Relaxed structures from a DFT study of these cases:
- (2,4-dimethylpentadienyl)(ethylcyclopentadienyl)ruthenium adsorbed on bare Cu(111)
- the reaction Ru(EtCp)(dmpd) → C14H19Ru* + H* (by C-H scission; Ru(EtCp)(dmpd) = (2,4-dimethylpentadienyl)(ethylcyclopentadienyl)ruthenium) on bare Cu(111)
- the reaction Ru(EtCp)(dmpd) → Ru(dmpd)* + EtCp* (Ru(EtCp)(dmpd) = (2,4-dimethylpentadienyl)(ethylcyclopentadienyl)ruthenium) on bare Cu(111)
- the reaction Ru(EtCp)(dmpd) → Ru(EtCp)* + dmpd* (Ru(EtCp)(dmpd) = (2,4-dimethylpentadienyl)(ethylcyclopentadienyl)ruthenium) on bare Cu(111)

They can include metastable forms and reference structures, such as a clean host or a free molecule. Learned potentials proposed many of the starting structures, and made any amorphous part.

A slab (C14Cu64H20Ru), relaxed in r2SCAN+rVV10 with the first 32 atoms held:
99
Lattice="10.07 0 0 -5.035 8.7209 0 0 0 27.5" pbc="T T F"
Cu 0 1.454 6
Cu 2.518 1.454 6
Cu 5.035 1.454 6
Cu 7.553 1.454 6
Cu -1.259 3.634 6
Cu 1.259 3.634 6
Cu 3.776 3.634 6
Cu 6.294 3.634 6
Cu -2.517 5.814 6
Cu 0 5.814 6
Cu 2.517 5.814 6
Cu 5.035 5.814 6
Cu -3.776 7.994 6
Cu -1.259 7.994 6
Cu 1.259 7.994 6
Cu 3.776 7.994 6
Cu 1.259 0.727 8.055
Cu 3.776 0.727 8.055
Cu 6.294 0.727 8.055
Cu 8.811 0.727 8.055
Cu 0 2.907 8.055
Cu 2.517 2.907 8.055
Cu 5.035 2.907 8.055
Cu 7.552 2.907 8.055
Cu -1.259 5.087 8.055
Cu 1.259 5.087 8.055
Cu 3.776 5.087 8.055
Cu 6.294 5.087 8.055
Cu -2.518 7.267 8.055
Cu 0 7.267 8.055
Cu 2.518 7.267 8.055
Cu 5.035 7.267 8.055
Cu 2.516 0.014 10.086
Cu 5.046 0.022 10.114
Cu 7.536 0.019 10.127
Cu 10.051 0.006 10.08
Cu 1.253 2.187 10.079
Cu 3.789 2.172 10.112
Cu 8.769 2.16 10.13
Cu 5.05 4.345 10.133
Cu 7.529 4.346 10.106
Cu -0.007 4.352 10.067
Cu 2.515 4.361 10.08
Cu -1.271 6.547 10.091
Cu 3.761 6.543 10.07
Cu 6.287 6.544 10.081
Cu 1.258 6.579 10.099
Cu 6.296 2.199 10.211
Cu 0.009 5.795 12.047
Cu 0.02 1.452 12.093
Cu 2.494 1.473 12.124
Cu -1.235 3.64 12.076
Cu 1.258 3.636 12.129
Cu 3.75 3.64 12.116
Cu -2.539 5.823 12.096
Cu 2.508 5.808 12.103
Cu 4.997 5.842 12.081
Cu -3.794 8.009 12.105
Cu -1.268 8.023 12.082
Cu 3.782 7.971 12.104
Cu 1.249 7.99 12.231
Cu 7.499 1.39 12.317
Cu 4.999 1.482 12.268
Cu 6.302 3.662 12.362
H 8.444 2.047 13.821
H -1.642 7.636 13.979
H -2.791 5.623 14.142
C 7.299 4.528 14.175
H -1.784 4.108 14.357
H 0.679 6.295 14.412
C 8.053 1.287 14.538
H 4.95 5.686 14.485
Ru 5.939 0.64 14.647
H 8.819 0.54 14.733
C -0.874 7.894 14.707
C 6.197 3.937 14.797
H 4.049 4.204 14.84
H 2.704 1.648 14.851
C 0.334 7.166 14.953
C 4.965 4.757 15.063
H -3.756 8.39 15.305
C 6.243 2.684 15.5
C 3.994 0.185 15.687
C 7.353 1.781 15.686
C 2.825 1.108 15.799
C 1.523 0.369 16.111
H 4.947 5.017 16.129
C 0.93 7.728 16.112
H 0.696 1.076 16.191
H 5.567 2.713 16.356
C 5.111 0.064 16.568
H 3.03 1.86 16.566
H 1.837 7.383 16.586
H -3.441 8.527 17.045
H 8.312 0.46 17.105
C 7.863 1.454 17.061
H 8.647 2.176 17.316
H 5.262 0.67 17.448
H 7.096 1.537 17.832
